Relaxed structures: Fm-3m Ca(111) on Fm-3m Pb(111)

7 cells of Ca(111) on 9 of Pb(111), with [12-3] along [10-1]; the film is strained by +1.3% and +1.3% in the plane and −0.3% along its normal. The learned potential PET-MAD placed the film on the substrate, for up to three pairs of terminations. DFT then relaxed up to 6 Å on each side of the interface, with the rest of the substrate held and the rest of the film rigid, and the same atoms of each slab alone.

The interface (Ca28Pb45), relaxed in r2SCAN+rVV10:
73
Lattice="10.5272 0 0 -5.2636 9.1168 0 0 0 38.4" pbc="T T F"
Pb 0.012 2.028 7.411
Pb 3.521 2.028 7.411
Pb 7.03 2.028 7.411
Pb -1.743 5.067 7.411
Pb 1.766 5.067 7.411
Pb 5.275 5.067 7.411
Pb -3.498 8.106 7.411
Pb 0.012 8.106 7.411
Pb 3.521 8.106 7.411
Pb 0.001 0.002 10.167
Pb 3.51 0.002 10.167
Pb 7.019 0.002 10.167
Pb -1.753 3.041 10.167
Pb 1.756 3.041 10.167
Pb 5.265 3.041 10.167
Pb -3.508 6.08 10.167
Pb 0.001 6.08 10.167
Pb 3.51 6.08 10.167
Pb 1.754 1.013 13.091
Pb 5.264 1.013 13.091
Pb 8.773 1.013 13.091
Pb 0 4.052 13.091
Pb 3.509 4.052 13.091
Pb 7.018 4.052 13.091
Pb -1.755 7.091 13.091
Pb 1.754 7.091 13.091
Pb 5.264 7.091 13.091
Pb 3.547 1.979 15.928
Pb -0.004 2.083 15.916
Pb 1.787 5.01 15.94
Pb 3.552 8.043 15.853
Pb -3.515 8.097 15.942
Pb 0.059 8.12 15.884
Pb 7.079 2.015 15.972
Pb 5.235 4.969 16.017
Pb -1.75 5.143 16.026
Pb 2.349 9.02 18.668
Pb 3.429 0.447 18.804
Pb 1.299 2.887 18.781
Pb -0.303 6.77 18.767
Pb -5.013 8.839 18.755
Pb 5.685 2.643 18.86
Pb -1.724 3.66 18.931
Pb 2.886 5.654 18.851
Pb 6.358 5.838 18.95
Ca -0.594 1.491 21.342
Ca 3.381 2.821 21.319
Ca -2.736 7.761 21.33
Ca 6.042 0.062 21.406
Ca 0.425 5.156 21.409
Ca 4.146 6.843 21.462
Ca 7.022 3.994 21.638
Ca 1.813 0.939 24.538
Ca 2.614 4.854 24.627
Ca -0.458 7.406 24.627
Ca 3.282 8.799 24.635
Ca 5.552 2.211 24.681
Ca -1.157 3.545 24.679
Ca 6.317 6.17 24.698
Ca 4.069 0.498 27.824
Ca 7.829 1.8 27.824
Ca 1.061 3.103 27.824
Ca 4.821 4.405 27.824
Ca -1.946 5.707 27.824
Ca 1.813 7.01 27.824
Ca 5.573 8.312 27.824
Ca 6.322 0.071 30.952
Ca -0.445 1.373 30.952
Ca 3.314 2.675 30.952
Ca 7.074 3.978 30.952
Ca 0.306 5.28 30.952
Ca 4.066 6.583 30.952
Ca -2.701 7.885 30.952

The strained slab of Fm-3m Ca(111) alone (Ca28), relaxed in r2SCAN+rVV10:
28
Lattice="10.5272 0 0 -5.2636 9.1168 0 0 0 23.04" pbc="T T F"
Ca 6.361 0.046 6.817
Ca -0.406 1.345 6.815
Ca 3.352 2.651 6.814
Ca 7.114 3.953 6.815
Ca 0.346 5.254 6.812
Ca 4.105 6.558 6.818
Ca -2.661 7.86 6.813
Ca 1.842 0.917 9.921
Ca 5.599 2.222 9.922
Ca -1.167 3.522 9.922
Ca 2.592 4.826 9.921
Ca 6.353 6.128 9.922
Ca -0.414 7.428 9.922
Ca 3.345 8.735 9.922
Ca 4.097 0.481 13.101
Ca 7.857 1.783 13.101
Ca 1.089 3.086 13.101
Ca 4.849 4.388 13.101
Ca -1.918 5.69 13.101
Ca 1.841 6.993 13.101
Ca 5.601 8.295 13.101
Ca 6.35 0.053 16.228
Ca -0.417 1.356 16.228
Ca 3.342 2.658 16.228
Ca 7.102 3.961 16.228
Ca 0.334 5.263 16.228
Ca 4.094 6.565 16.228
Ca -2.673 7.868 16.228
